Relaxed structures: C2/m MgV2O6(10-1) on R-3c FeBO3(10-14)

2 cells of MgV2O6(10-1) on 2 of FeBO3(10-14), with [010] along [20-2-1]; the film is strained by +3.3% and +3.0% in the plane and −1.8% along its normal. The learned potential PET-MAD placed the film on the substrate, for up to three pairs of terminations. DFT then relaxed up to 6 Å on each side of the interface, with the rest of the substrate held and the rest of the film rigid, and the same atoms of each slab alone.

The interface (28 B, 28 Fe, 12 Mg, 156 O and 24 V atoms), relaxed in r2SCAN+rVV10:
248
Lattice="0 7.1662 0 -9.2278 0 0 0 0 50.4" pbc="T T F"
O -6.114 0.903 7.227
O -1.5 0.903 7.227
O -7.73 4.487 7.227
O -3.116 4.487 7.227
O -8.244 1.831 7.875
B -6.843 1.812 7.903
O -3.63 1.831 7.875
B -2.229 1.812 7.903
B -6.999 5.394 7.904
O -5.599 5.415 7.874
B -2.385 5.394 7.904
O -0.985 5.415 7.874
Fe -4.702 0.067 8.115
Fe -0.088 0.067 8.115
Fe -9.142 3.65 8.114
Fe -4.528 3.65 8.114
O -6.181 2.764 8.735
O -1.567 2.764 8.735
O -7.66 6.347 8.734
O -3.046 6.347 8.734
O -5.319 0.345 9.913
O -0.705 0.345 9.913
O -8.521 3.928 9.912
O -3.908 3.928 9.912
O -7.85 1.266 10.608
O -3.236 1.266 10.608
Fe -6.896 3.045 10.608
Fe -2.282 3.045 10.608
O -5.993 4.849 10.609
O -1.379 4.849 10.609
Fe -6.947 6.627 10.607
Fe -2.333 6.627 10.607
B -9.226 1.262 10.661
B -4.612 1.262 10.661
B -4.617 4.843 10.66
B -0.003 4.843 10.66
O -5.305 2.167 11.43
O -0.691 2.167 11.43
O -8.537 5.749 11.429
O -3.924 5.749 11.429
O -7.61 3.354 12.458
O -2.996 3.354 12.458
O -6.231 6.937 12.458
O -1.617 6.937 12.458
O -8.3 0.658 13.257
B -6.921 0.658 13.257
O -3.686 0.658 13.257
B -2.307 0.658 13.257
Fe -4.614 2.45 13.257
Fe 0 2.45 13.257
B -6.921 4.242 13.257
O -5.542 4.242 13.257
B -2.307 4.242 13.257
O -0.928 4.242 13.257
Fe -4.614 6.033 13.257
Fe 0 6.033 13.257
O -6.231 1.546 14.055
O -1.617 1.546 14.055
O -7.61 5.129 14.055
O -2.996 5.129 14.055
O -8.538 2.741 15.13
O -3.925 2.741 15.13
O -5.303 6.324 15.13
O -0.689 6.324 15.13
O -7.849 0.046 15.929
B -4.614 0.046 15.929
O -3.235 0.046 15.929
B 0 0.046 15.929
Fe -6.921 1.837 15.929
Fe -2.307 1.837 15.929
O -5.993 3.629 15.929
B -4.614 3.629 15.929
O -1.379 3.629 15.929
B 0 3.629 15.929
Fe -6.921 5.421 15.929
Fe -2.307 5.421 15.929
O -5.303 0.934 16.728
O -0.689 0.934 16.728
O -8.538 4.517 16.728
O -3.925 4.517 16.728
O -7.61 2.129 17.803
O -2.996 2.129 17.803
O -6.231 5.712 17.803
O -1.617 5.712 17.803
Fe -4.614 1.225 18.601
Fe 0 1.225 18.601
B -6.921 3.017 18.601
O -5.542 3.017 18.601
B -2.307 3.017 18.601
O -0.928 3.017 18.601
Fe -4.614 4.808 18.601
Fe 0 4.808 18.601
O -8.3 6.6 18.601
B -6.921 6.6 18.601
O -3.686 6.6 18.601
B -2.307 6.6 18.601
O -6.231 0.321 19.4
O -1.617 0.321 19.4
O -7.61 3.904 19.4
O -2.996 3.904 19.4
O -5.296 5.092 20.448
O -8.544 1.547 20.453
O -3.917 1.534 20.474
O -0.689 5.101 20.47
B -9.218 6.003 21.246
O -7.839 6.008 21.229
B -4.607 5.984 21.22
Fe -2.279 0.617 21.264
Fe -6.966 0.653 21.25
O -5.989 2.432 21.255
B -4.613 2.417 21.267
O -1.377 2.41 21.265
B -0.004 2.434 21.25
Fe -6.909 4.22 21.282
Fe -2.298 4.19 21.277
O -3.242 5.967 21.31
O -8.551 3.345 22.02
O -5.307 6.914 21.961
O -0.673 6.899 22.021
O -3.923 3.287 22.089
O -2.972 0.83 23.119
O -7.641 1.013 23.109
O -6.132 4.573 23.147
O -1.727 4.394 23.182
Fe -4.644 0.044 23.731
O -8.254 5.452 23.826
O -5.524 1.826 23.871
B -6.91 1.891 23.875
Fe -9.224 3.653 23.888
B -6.883 5.494 23.872
Fe -0.018 0.028 23.956
B -2.328 1.713 23.993
O -0.964 1.826 23.978
Fe -4.551 3.557 23.971
B -2.289 5.354 24.016
O -3.666 5.347 24.314
O -6.219 6.517 24.513
O -7.52 2.903 24.566
O -1.521 6.258 24.593
O -3.157 2.41 24.82
O -0.182 3.813 25.825
O -8.8 0.183 25.917
O -5.044 3.637 26.205
O -7.125 5.165 26.224
O -6.628 1.56 26.298
V -6.812 3.545 26.433
V -6.599 7.095 26.596
O -2.199 0.383 26.679
Mg -3.73 1.879 26.739
O -4.859 6.982 26.724
Mg -3.833 5.297 26.768
O -2.537 3.746 26.944
V -0.68 0.213 27.231
V -0.932 3.77 27.301
O -0.628 5.544 27.743
O -0.486 2.003 27.758
O -7.227 3.409 28.027
O -7.298 7.032 28.105
O -3.361 1.883 28.745
O -3.325 5.511 28.763
O -0.813 0.174 29.226
O -0.835 3.747 29.287
O -5.76 1.866 29.787
V -0.616 1.951 29.778
O -5.748 5.421 29.76
V -0.635 5.54 29.764
Mg -6.971 0.097 30.006
Mg -6.984 3.682 29.98
V -4.158 1.884 30.201
V -4.149 5.467 30.2
O -8.287 1.929 30.311
O -8.298 5.497 30.279
O -3.955 0.099 30.733
O -3.932 3.679 30.723
O -1.607 1.942 31.11
O -1.607 5.525 31.11
O -6.613 0.06 31.933
O -6.613 3.643 31.933
O -4.317 1.893 32.276
O -4.317 5.476 32.276
V -4.154 0.115 32.806
O -9.139 0.185 32.792
V -4.154 3.698 32.806
O -9.139 3.768 32.792
Mg -1.244 1.896 33.06
Mg -1.244 5.479 33.06
O -2.577 0.029 33.329
V -7.562 0.093 33.315
O -2.577 3.613 33.329
V -7.562 3.676 33.315
O -7.397 1.899 33.844
O -7.397 5.482 33.844
O -5.104 0.151 34.189
O -5.104 3.734 34.189
O -0.882 1.851 35.012
O -0.882 5.434 35.012
O -7.814 0.101 35.356
O -7.814 3.684 35.356
V -7.651 1.907 35.885
O -3.408 1.977 35.871
V -7.651 5.49 35.885
O -3.408 5.56 35.871
Mg -4.741 0.104 36.14
Mg -4.741 3.687 36.14
O -6.074 1.821 36.408
V -1.831 1.885 36.394
O -6.074 5.404 36.408
V -1.831 5.468 36.394
O -1.666 0.107 36.924
O -1.666 3.69 36.924
O -8.601 1.942 37.268
O -8.601 5.525 37.268
O -4.379 0.06 38.091
O -4.379 3.643 38.091
O -2.083 1.893 38.435
O -2.083 5.476 38.435
O -6.892 0.085 38.984
V -1.854 0.098 38.963
O -6.892 3.668 38.984
V -1.854 3.681 38.963
Mg -8.189 1.882 39.181
Mg -8.189 5.465 39.181
O -0.262 0.094 39.403
O -0.262 3.677 39.403
V -5.309 0.084 39.483
V -5.309 3.667 39.483
O -5.113 1.878 40.014
O -5.113 5.461 40.014
O -2.699 0.102 40.399
O -2.699 3.686 40.399
O -7.993 1.789 41.109
O -7.993 5.372 41.109
O -5.343 0.093 41.501
O -5.343 3.677 41.501
V -5.203 1.888 42.06
V -5.203 5.471 42.06
Mg -2.228 0.105 42.336
Mg -2.228 3.688 42.336
O -1.013 1.924 42.593
O -1.013 5.507 42.593
V -8.489 1.768 42.664
O -3.651 1.888 42.716
V -8.489 5.351 42.664
O -3.651 5.471 42.716
O -8.395 0.125 43.183
O -6.365 1.91 43.221
O -8.395 3.708 43.183
O -6.365 5.493 43.221

The strained slab of C2/m MgV2O6(10-1) alone (12 Mg, 72 O and 24 V atoms), relaxed in r2SCAN+rVV10:
108
Lattice="0 7.1662 0 -9.2278 0 0 0 0 30.72" pbc="T T F"
O -8.841 0.073 6.718
O -8.844 3.657 6.717
O -6.82 1.784 6.775
O -6.818 5.367 6.776
O -2.304 0.235 7.246
V -6.763 0.149 7.303
V -6.766 3.731 7.304
O -2.309 3.805 7.251
O -5.004 3.521 7.406
O -5.002 7.106 7.403
Mg -3.867 1.691 7.651
Mg -3.877 5.267 7.654
V -0.768 0.152 7.901
V -0.77 3.734 7.901
O -0.603 1.937 8.467
O -0.611 5.519 8.466
O -7.267 0.15 8.855
O -7.272 3.733 8.855
O -3.301 1.894 9.556
O -3.303 5.478 9.555
O -0.883 0.143 9.952
O -0.883 3.726 9.953
O -5.75 1.902 10.538
V -0.682 1.934 10.48
O -5.751 5.482 10.539
V -0.683 5.517 10.479
Mg -7.045 0.127 10.79
Mg -7.043 3.709 10.789
O -8.327 1.928 10.985
V -4.159 1.908 10.986
O -8.328 5.513 10.984
V -4.159 5.49 10.986
O -3.954 0.111 11.508
O -3.953 3.695 11.508
O -1.605 1.948 11.872
O -1.605 5.531 11.872
O -6.612 0.065 12.695
O -6.612 3.648 12.695
O -4.316 1.898 13.039
O -4.316 5.481 13.039
V -4.153 0.121 13.568
O -9.137 0.191 13.554
V -4.153 3.704 13.568
O -9.137 3.774 13.554
Mg -1.243 1.901 13.822
Mg -1.243 5.484 13.822
O -2.576 0.035 14.091
V -7.561 0.099 14.077
O -2.576 3.618 14.091
V -7.561 3.682 14.077
O -7.395 1.904 14.606
O -7.395 5.487 14.606
O -5.102 0.156 14.951
O -5.102 3.739 14.951
O -0.881 1.857 15.774
O -0.881 5.44 15.774
O -7.813 0.107 16.118
O -7.813 3.69 16.118
V -7.65 1.912 16.647
O -3.406 1.982 16.633
V -7.65 5.495 16.647
O -3.406 5.565 16.633
Mg -4.74 0.11 16.902
Mg -4.74 3.693 16.902
O -6.073 1.827 17.17
V -1.83 1.89 17.156
O -6.073 5.41 17.17
V -1.83 5.473 17.156
O -1.665 0.112 17.686
O -1.665 3.696 17.686
O -8.599 1.948 18.03
O -8.599 5.531 18.03
O -4.378 0.065 18.853
O -4.378 3.648 18.853
O -2.082 1.898 19.197
O -2.082 5.481 19.197
O -6.891 0.09 19.746
V -1.853 0.103 19.725
O -6.891 3.674 19.746
V -1.853 3.686 19.725
Mg -8.188 1.888 19.942
Mg -8.188 5.471 19.942
V -5.307 0.089 20.245
O -0.261 0.1 20.165
V -5.307 3.672 20.245
O -0.261 3.683 20.165
O -5.112 1.884 20.776
O -5.112 5.467 20.776
O -2.698 0.108 21.161
O -2.698 3.691 21.161
O -7.992 1.794 21.871
O -7.992 5.378 21.871
O -5.342 0.099 22.263
O -5.342 3.682 22.263
V -5.202 1.893 22.822
V -5.202 5.476 22.822
Mg -2.226 0.111 23.097
Mg -2.226 3.694 23.097
V -8.488 1.773 23.427
O -1.012 1.929 23.355
V -8.488 5.356 23.427
O -1.012 5.513 23.355
O -3.65 1.893 23.478
O -3.65 5.476 23.478
O -8.393 0.131 23.945
O -8.393 3.714 23.945
O -6.364 1.915 23.983
O -6.364 5.498 23.983
